Relaxed structures: F-43m InSb(100) on C2/m Al2O3(100)

4 cells of InSb(100) on 5 of Al2O3(100), with [010] along [011]; the film is strained by −0.6% and −3.9% in the plane and +2.6% along its normal. The learned potential PET-MAD placed the film on the substrate, for up to three pairs of terminations. DFT then relaxed up to 6 Å on each side of the interface, with the rest of the substrate held and the rest of the film rigid, and the same atoms of each slab alone.

The interface (80 Al, 28 In, 120 O and 28 Sb atoms), relaxed in r2SCAN+rVV10:
256
Lattice="2.9028 5.6097 0 -11.6114 5.6097 0 0 0 57.6" pbc="T T F"
O -1.451 1.139 6.599
O -7.258 4.311 6.623
O -4.355 4.311 6.623
O -1.452 4.311 6.623
O 1.451 4.311 6.623
O -10.16 6.749 6.599
O -7.257 6.749 6.599
O -4.354 6.749 6.599
O -1.451 6.749 6.599
O -7.258 9.92 6.623
Al -8.708 5.534 6.857
Al -5.805 5.534 6.857
Al -2.902 5.534 6.857
Al 0 5.534 6.857
Al -8.708 11.144 6.857
Al -4.354 2.719 7.437
Al -1.451 2.719 7.437
Al -10.159 8.329 7.437
Al -7.256 8.329 7.437
Al -4.354 8.329 7.437
O -2.902 2.703 8.452
O 0.001 2.703 8.452
O -8.708 8.312 8.452
O -5.805 8.312 8.452
O -2.902 8.312 8.452
O -8.708 5.559 8.676
O -5.805 5.559 8.676
O -2.902 5.559 8.676
O 0.001 5.559 8.676
O -8.708 11.168 8.676
Al -10.159 5.522 9.643
Al -7.256 5.522 9.643
Al -4.354 5.522 9.643
Al -1.451 5.522 9.643
Al 1.452 5.522 9.643
Al -2.902 2.798 10.334
Al 0.001 2.798 10.334
Al -8.708 8.408 10.334
Al -5.805 8.408 10.334
Al -2.902 8.408 10.334
O -7.256 3.965 10.426
O -4.354 3.965 10.426
O -1.451 3.965 10.426
O 1.452 3.965 10.426
O -7.256 9.575 10.426
O -1.451 1.454 10.532
O -10.159 7.064 10.532
O -7.256 7.064 10.532
O -4.353 7.064 10.532
O -1.451 7.064 10.532
O -2.903 2.636 12.28
O 0 2.636 12.28
O -8.709 8.245 12.28
O -5.806 8.245 12.28
O -2.903 8.245 12.28
O 0 0.106 12.408
Al -1.451 1.284 12.45
O -8.709 5.715 12.408
O -5.806 5.715 12.408
O -2.903 5.715 12.408
O 0 5.715 12.408
Al -10.16 6.894 12.45
Al -7.257 6.894 12.45
Al -4.354 6.894 12.45
Al -1.451 6.894 12.45
Al -5.806 4.162 13.218
Al -2.903 4.162 13.218
Al 0 4.162 13.218
Al -8.709 9.772 13.218
Al -5.806 9.772 13.218
O -7.257 4.113 14.2
O -4.354 4.113 14.2
O -1.451 4.113 14.2
O 1.451 4.113 14.2
O -7.257 9.722 14.2
O -1.451 1.406 14.309
O -10.16 7.016 14.309
O -7.257 7.016 14.309
O -4.354 7.016 14.309
O -1.451 7.016 14.309
Al 0 1.357 15.29
Al -8.709 6.966 15.29
Al -5.806 6.966 15.29
Al -2.903 6.966 15.29
Al 0 6.966 15.29
Al -7.257 4.235 16.058
Al -4.354 4.235 16.058
Al -1.451 4.235 16.058
Al 1.451 4.235 16.058
O -8.709 5.413 16.1
O -5.806 5.413 16.1
O -2.903 5.413 16.1
O 0 5.413 16.1
Al -7.257 9.845 16.058
O -8.709 11.023 16.1
O -5.806 2.883 16.228
O -2.903 2.883 16.228
O 0 2.883 16.228
O -8.709 8.493 16.228
O -5.806 8.493 16.228
O -7.257 4.061 17.982
O -4.354 4.061 17.982
O -1.451 4.061 17.982
O 1.451 4.061 17.982
O -7.257 9.671 17.982
O -1.451 1.531 18.11
O -10.16 7.141 18.11
O -7.257 7.141 18.11
O -4.354 7.141 18.11
O -1.451 7.141 18.11
Al -2.903 2.709 18.152
Al 0 2.709 18.152
Al -8.709 8.319 18.152
Al -5.806 8.319 18.152
Al -2.903 8.319 18.152
Al -10.16 5.587 18.92
Al -7.257 5.587 18.92
Al -4.354 5.587 18.92
Al -1.451 5.587 18.92
Al 1.451 5.587 18.92
O -8.709 5.538 19.901
O -5.806 5.538 19.901
O -2.903 5.538 19.901
O 0 5.538 19.901
O -8.709 11.148 19.901
O -5.806 2.831 20.01
O -2.903 2.831 20.01
O 0 2.831 20.01
O -8.709 8.441 20.01
O -5.806 8.441 20.01
Al -4.354 2.782 20.992
Al -1.451 2.782 20.992
Al -10.16 8.391 20.992
Al -7.257 8.391 20.992
Al -4.354 8.392 20.992
Al 0 0.05 21.76
O -1.451 1.228 21.802
Al -8.709 5.66 21.76
Al -5.806 5.66 21.76
Al -2.903 5.66 21.76
Al 0 5.66 21.76
O -10.16 6.838 21.802
O -7.257 6.838 21.802
O -4.354 6.838 21.802
O -1.451 6.838 21.802
O -7.257 4.308 21.93
O -4.354 4.308 21.93
O -1.451 4.308 21.93
O 1.451 4.308 21.93
O -7.257 9.918 21.93
O -8.709 5.486 23.687
O -5.805 5.484 23.682
O -2.905 5.485 23.687
O 0.004 5.487 23.687
O -8.71 11.095 23.685
O -5.811 2.968 23.804
O -2.902 2.971 23.806
O 0.001 2.974 23.794
O -8.706 8.583 23.805
O -5.805 8.584 23.802
Al -7.257 4.142 23.877
Al -4.357 4.137 23.871
Al -1.45 4.142 23.871
Al 1.452 4.142 23.876
Al -7.256 9.753 23.878
Al -2.9 1.415 24.595
Al -0.007 1.417 24.576
Al -8.708 7.025 24.583
Al -5.798 7.024 24.576
Al -2.906 7.021 24.593
O -10.169 7.003 25.543
O -7.247 6.977 25.543
O -1.444 1.386 25.566
O -4.361 6.987 25.566
O -1.452 6.988 25.553
O -4.367 4.245 25.749
O -1.437 4.22 25.749
O -7.257 4.233 25.766
O 1.45 4.229 25.764
O -7.256 9.842 25.763
Al -2.902 4.215 26.738
Al -5.806 4.211 26.769
Al 0.001 4.22 26.77
Al -8.708 9.84 26.775
Al -5.806 9.813 26.777
Al -1.474 1.396 27.397
Al -10.146 7.003 27.354
Al -7.273 7.021 27.353
Al -4.33 7.017 27.396
Al -1.451 7.01 27.381
O -2.91 2.632 27.535
O -8.709 8.237 27.547
O 0.005 0.205 27.607
O -8.708 5.795 27.578
O -2.895 5.786 27.563
O -0.008 5.782 27.616
O -5.81 8.213 27.578
O -2.894 8.247 27.591
O 0.004 2.648 27.652
O -5.81 5.771 27.679
In -5.803 5.545 30.438
In 0.001 2.862 30.456
Sb -2.53 1.944 30.85
Sb -8.369 4.746 30.835
Sb -9.043 9.27 30.831
Sb -3.277 6.472 30.854
In -2.904 4.208 32.58
In 1.469 5.6 32.632
In -8.708 7.009 32.569
In -4.371 8.422 32.639
Sb -5.073 3.516 34.26
Sb -0.73 4.896 34.258
Sb -10.868 6.324 34.265
Sb -6.55 7.696 34.267
In 0 2.803 35.96
In -5.806 5.608 35.96
In -1.451 7.01 35.96
In -7.257 9.815 35.96
Sb -2.178 2.103 37.605
Sb -7.983 4.907 37.605
Sb -3.629 6.31 37.605
Sb -9.435 9.115 37.605
In -2.903 4.205 39.31
In 1.451 5.608 39.31
In -8.709 7.01 39.31
In -4.354 8.413 39.31
Sb -5.08 3.505 40.955
Sb -0.726 4.907 40.955
Sb -10.886 6.31 40.955
Sb -6.532 7.712 40.955
In 0 2.803 42.66
In -5.806 5.608 42.66
In -1.451 7.01 42.66
In -7.257 9.815 42.66
Sb -2.178 2.103 44.305
Sb -7.983 4.907 44.305
Sb -3.629 6.31 44.305
Sb -9.435 9.115 44.305
In -2.903 4.205 46.009
In 1.451 5.608 46.009
In -8.709 7.01 46.009
In -4.354 8.413 46.009
Sb -5.064 3.511 47.635
Sb -0.739 4.894 47.635
Sb -10.869 6.316 47.635
Sb -6.545 7.698 47.635
In -0.006 2.797 49.379
In -5.811 5.601 49.379
In -1.45 7.006 49.365
In -7.256 9.811 49.365
Sb -2.046 1.673 51.078
Sb 2.035 3.941 51.065
In -2.901 4.213 51.104
Sb -7.852 4.478 51.078
Sb -3.771 6.746 51.065
In -8.707 7.018 51.104

The strained slab of F-43m InSb(100) alone (28 In and 28 Sb atoms), relaxed in r2SCAN+rVV10:
56
Lattice="2.9028 5.6097 0 -11.6114 5.6097 0 0 0 33.6" pbc="T T F"
In 0.005 2.804 6.533
In -5.801 5.608 6.533
Sb -2.554 1.971 6.647
Sb -8.36 4.776 6.646
Sb -3.246 6.447 6.648
Sb -9.051 9.253 6.647
In -2.905 4.207 8.428
In 1.448 5.61 8.441
In -8.71 7.012 8.427
In -4.358 8.415 8.441
Sb -5.084 3.517 10.097
Sb -0.73 4.9 10.097
Sb -10.889 6.322 10.097
Sb -6.536 7.705 10.097
In -0.009 2.805 11.789
In -5.815 5.61 11.789
In -1.461 7.012 11.789
In -7.266 9.817 11.789
Sb -2.187 2.105 13.434
Sb -7.993 4.909 13.434
Sb -3.638 6.312 13.434
Sb -9.444 9.117 13.434
In -2.912 4.207 15.138
In 1.442 5.61 15.138
In -8.718 7.012 15.138
In -4.364 8.415 15.138
Sb -5.09 3.507 16.783
Sb -0.735 4.909 16.783
Sb -10.895 6.312 16.783
Sb -6.541 7.714 16.783
In -0.009 2.805 18.488
In -5.815 5.61 18.488
In -1.461 7.012 18.488
In -7.266 9.817 18.488
Sb -2.187 2.105 20.133
Sb -7.993 4.909 20.133
Sb -3.638 6.312 20.133
Sb -9.444 9.117 20.133
In -2.912 4.207 21.837
In 1.442 5.61 21.837
In -8.718 7.012 21.837
In -4.364 8.415 21.837
Sb -5.073 3.513 23.463
Sb -0.748 4.896 23.463
Sb -10.879 6.318 23.463
Sb -6.554 7.701 23.463
In -0.015 2.799 25.208
In -5.821 5.604 25.208
In -1.46 7.008 25.194
In -7.265 9.813 25.194
Sb -2.056 1.675 26.907
Sb 2.026 3.944 26.894
In -2.91 4.215 26.932
Sb -7.861 4.48 26.907
Sb -3.78 6.748 26.894
In -8.716 7.02 26.932

The interface (80 Al, 28 In, 120 O and 28 Sb atoms), relaxed in r2SCAN+rVV10:
256
Lattice="2.9028 5.6097 0 -11.6114 5.6097 0 0 0 60.48" pbc="T T F"
O -1.451 1.139 6.856
O -7.258 4.311 6.881
O -4.355 4.311 6.881
O -1.452 4.311 6.881
O 1.451 4.311 6.881
O -10.16 6.749 6.856
O -7.257 6.749 6.856
O -4.354 6.749 6.856
O -1.451 6.749 6.856
O -7.258 9.92 6.881
Al -8.708 5.534 7.115
Al -5.805 5.534 7.115
Al -2.902 5.534 7.115
Al 0 5.534 7.115
Al -8.708 11.144 7.115
Al -4.354 2.719 7.695
Al -1.451 2.719 7.695
Al -10.159 8.329 7.695
Al -7.256 8.329 7.695
Al -4.354 8.329 7.695
O -2.902 2.703 8.71
O 0.001 2.703 8.71
O -8.708 8.312 8.71
O -5.805 8.312 8.71
O -2.902 8.312 8.71
O -8.708 5.559 8.934
O -5.805 5.559 8.934
O -2.902 5.559 8.934
O 0.001 5.559 8.934
O -8.708 11.168 8.934
Al -10.159 5.522 9.9
Al -7.256 5.522 9.9
Al -4.354 5.522 9.9
Al -1.451 5.522 9.9
Al 1.452 5.522 9.9
Al -2.902 2.798 10.591
Al 0.001 2.798 10.591
Al -8.708 8.408 10.591
Al -5.805 8.408 10.591
Al -2.902 8.408 10.591
O -7.256 3.965 10.684
O -4.354 3.965 10.684
O -1.451 3.965 10.684
O 1.452 3.965 10.684
O -7.256 9.575 10.684
O -1.451 1.454 10.79
O -10.159 7.064 10.79
O -7.256 7.064 10.79
O -4.353 7.064 10.79
O -1.451 7.064 10.79
O -2.903 2.636 12.538
O 0 2.636 12.538
O -8.709 8.245 12.538
O -5.806 8.245 12.538
O -2.903 8.245 12.538
O 0 0.106 12.666
Al -1.451 1.284 12.707
O -8.709 5.715 12.666
O -5.806 5.715 12.666
O -2.903 5.715 12.666
O 0 5.715 12.666
Al -10.16 6.894 12.707
Al -7.257 6.894 12.707
Al -4.354 6.894 12.707
Al -1.451 6.894 12.707
Al -5.806 4.162 13.476
Al -2.903 4.162 13.476
Al 0 4.162 13.476
Al -8.709 9.772 13.476
Al -5.806 9.772 13.476
O -7.257 4.113 14.457
O -4.354 4.113 14.457
O -1.451 4.113 14.457
O 1.451 4.113 14.457
O -7.257 9.722 14.457
O -1.451 1.406 14.566
O -10.16 7.016 14.566
O -7.257 7.016 14.566
O -4.354 7.016 14.566
O -1.451 7.016 14.566
Al 0 1.357 15.548
Al -8.709 6.966 15.548
Al -5.806 6.966 15.548
Al -2.903 6.966 15.548
Al 0 6.966 15.548
Al -7.257 4.235 16.316
Al -4.354 4.235 16.316
Al -1.451 4.235 16.316
Al 1.451 4.235 16.316
Al -7.257 9.845 16.316
O -8.709 5.413 16.358
O -5.806 5.413 16.358
O -2.903 5.413 16.358
O 0 5.413 16.358
O -8.709 11.023 16.358
O -5.806 2.883 16.486
O -2.903 2.883 16.486
O 0 2.883 16.486
O -8.709 8.493 16.486
O -5.806 8.493 16.486
O -7.257 4.061 18.239
O -4.354 4.061 18.239
O -1.451 4.061 18.239
O 1.451 4.061 18.239
O -7.257 9.671 18.239
O -1.451 1.531 18.367
Al -2.903 2.709 18.409
Al 0 2.709 18.409
O -10.16 7.141 18.367
O -7.257 7.141 18.367
O -4.354 7.141 18.367
O -1.451 7.141 18.367
Al -8.709 8.319 18.409
Al -5.806 8.319 18.409
Al -2.903 8.319 18.409
Al -10.16 5.587 19.177
Al -7.257 5.587 19.177
Al -4.354 5.587 19.177
Al -1.451 5.587 19.177
Al 1.451 5.587 19.177
O -8.709 5.538 20.159
O -5.806 5.538 20.159
O -2.903 5.538 20.159
O 0 5.538 20.159
O -8.709 11.148 20.159
O -5.806 2.831 20.268
O -2.903 2.831 20.268
O 0 2.831 20.268
O -8.709 8.441 20.268
O -5.806 8.441 20.268
Al -4.354 2.782 21.25
Al -1.451 2.782 21.25
Al -10.16 8.391 21.25
Al -7.257 8.391 21.25
Al -4.354 8.392 21.25
Al 0 0.05 22.018
Al -8.709 5.66 22.018
Al -5.806 5.66 22.018
Al -2.903 5.66 22.018
Al 0 5.66 22.018
O -1.451 1.228 22.06
O -10.16 6.838 22.06
O -7.257 6.838 22.06
O -4.354 6.838 22.06
O -1.451 6.838 22.06
O -7.257 4.308 22.188
O -4.354 4.308 22.188
O -1.451 4.308 22.188
O 1.451 4.308 22.188
O -7.257 9.918 22.188
O -8.71 5.482 23.94
O -5.806 5.486 23.945
O -2.907 5.485 23.943
O 0.003 5.487 23.947
O -8.71 11.097 23.944
O -8.709 8.584 24.048
O -5.809 2.971 24.059
O -2.903 2.968 24.058
O -0.001 2.971 24.062
Al -7.258 4.139 24.134
Al -4.355 4.138 24.133
Al -1.454 4.14 24.13
Al 1.452 4.142 24.13
O -5.806 8.579 24.059
Al -7.257 9.75 24.133
Al -0.008 1.413 24.849
Al -8.71 7.026 24.824
Al -5.801 7.024 24.849
Al -2.91 7.023 24.846
Al -2.897 1.416 24.854
O -1.449 1.378 25.834
O -10.155 6.988 25.8
O -7.265 6.991 25.799
O -4.356 6.993 25.829
O -1.456 6.987 25.805
O -7.264 4.235 26.014
O -4.357 4.243 26.01
O -1.458 4.234 26.004
O 1.461 4.234 26.009
O -7.258 9.845 26.016
Al -8.711 4.218 27.029
Al -5.808 4.216 27.018
Al -2.906 4.222 27.021
Al -0.001 4.218 26.994
Al -8.707 9.827 27.029
Al -10.152 7.003 27.613
Al -7.263 7.01 27.613
Al -1.457 7.02 27.622
Al -1.459 1.406 27.683
Al -4.351 7.012 27.67
O -2.916 2.636 27.823
O 0.019 2.642 27.839
O -0.017 5.779 27.848
O -2.897 8.25 27.846
O 0.015 0.182 27.869
O -8.709 5.791 27.878
O -5.825 5.79 27.854
O -2.895 5.79 27.87
O -8.711 8.239 27.851
O -5.825 8.246 27.853
In -0.169 3.438 30.643
Sb 0.898 6.379 30.783
Sb -4.846 7.004 30.836
In -5.581 4.431 31.616
In -4.147 2.056 31.887
In -6.838 8.63 32.145
Sb -9.565 8.733 32.873
Sb -7.867 4.777 33.245
Sb -3.342 6.262 33.201
Sb -1.335 2.022 33.312
In -2.907 3.851 34.805
In 1.536 5.211 34.803
In -8.752 6.908 34.883
In -4.356 8.236 34.937
Sb -5.057 3.24 36.512
Sb -0.703 4.642 36.512
Sb -10.863 6.045 36.512
Sb -6.509 7.447 36.512
In 0.023 2.538 38.216
In -5.783 5.343 38.216
In -1.428 6.745 38.216
In -7.234 9.55 38.216
Sb -2.155 1.838 39.861
Sb -7.96 4.642 39.861
Sb -3.606 6.045 39.861
Sb -9.412 8.85 39.861
In -2.88 3.941 41.566
In 1.474 5.343 41.566
In -8.685 6.745 41.566
In -4.331 8.148 41.566
Sb -5.057 3.24 43.211
Sb -0.703 4.642 43.211
Sb -10.863 6.045 43.211
Sb -6.509 7.447 43.211
In 0.023 2.538 44.916
In -5.783 5.343 44.916
In -1.428 6.745 44.916
In -7.234 9.55 44.916
Sb -2.155 1.838 46.56
Sb -7.96 4.642 46.56
Sb -3.606 6.045 46.56
Sb -9.412 8.85 46.56
In -2.864 3.923 48.259
In 1.463 5.363 48.257
In -8.67 6.728 48.259
In -4.343 8.168 48.257
Sb -5.061 3.25 49.912
Sb -0.7 4.648 49.941
Sb -10.866 6.055 49.912
Sb -6.506 7.453 49.941
In 0.545 2.715 51.545
In -5.26 5.52 51.545
In -1.978 6.58 51.525
In -7.784 9.385 51.525
Sb -3.591 5.998 53.658
Sb -9.396 8.803 53.658

The strained slab of F-43m InSb(100) alone (28 In and 28 Sb atoms), relaxed in r2SCAN+rVV10:
56
Lattice="2.9028 5.6097 0 -11.6114 5.6097 0 0 0 38.4" pbc="T T F"
Sb -1.995 1.142 7.694
Sb -4.918 7.09 7.735
In -0.273 3.815 8.108
In -5.602 4.574 8.747
In -4.224 2.167 8.941
In -6.813 8.651 9.173
Sb -9.515 8.733 9.965
Sb -3.383 6.251 10.167
Sb -1.441 1.984 10.386
Sb -7.883 4.766 10.371
In -2.909 3.935 11.88
In 1.562 5.178 11.893
In -8.737 6.904 11.979
In -4.326 8.195 11.999
Sb -5.035 3.218 13.586
Sb -0.681 4.62 13.586
Sb -10.841 6.023 13.586
Sb -6.487 7.425 13.586
In 0.045 2.516 15.29
In -5.761 5.321 15.29
In -1.406 6.723 15.29
In -7.212 9.528 15.29
Sb -2.132 1.815 16.935
Sb -7.938 4.62 16.935
Sb -3.584 6.023 16.935
Sb -9.39 8.828 16.935
In -2.858 3.918 18.64
In 1.496 5.321 18.64
In -8.664 6.723 18.64
In -4.309 8.126 18.64
Sb -5.035 3.218 20.285
Sb -0.681 4.62 20.285
Sb -10.841 6.023 20.285
Sb -6.487 7.425 20.285
In 0.045 2.516 21.989
In -5.761 5.321 21.989
In -1.406 6.723 21.989
In -7.212 9.528 21.989
Sb -2.132 1.815 23.634
Sb -7.938 4.62 23.634
Sb -3.584 6.023 23.634
Sb -9.39 8.828 23.634
In -2.842 3.9 25.333
In 1.485 5.341 25.331
In -8.648 6.705 25.333
In -4.321 8.145 25.331
Sb -5.038 3.228 26.986
Sb -0.678 4.626 27.015
Sb -10.844 6.033 26.986
Sb -6.484 7.431 27.015
In 0.567 2.692 28.619
In -5.238 5.497 28.619
In -1.956 6.558 28.599
In -7.762 9.363 28.599
Sb -3.569 5.976 30.731
Sb -9.374 8.781 30.731
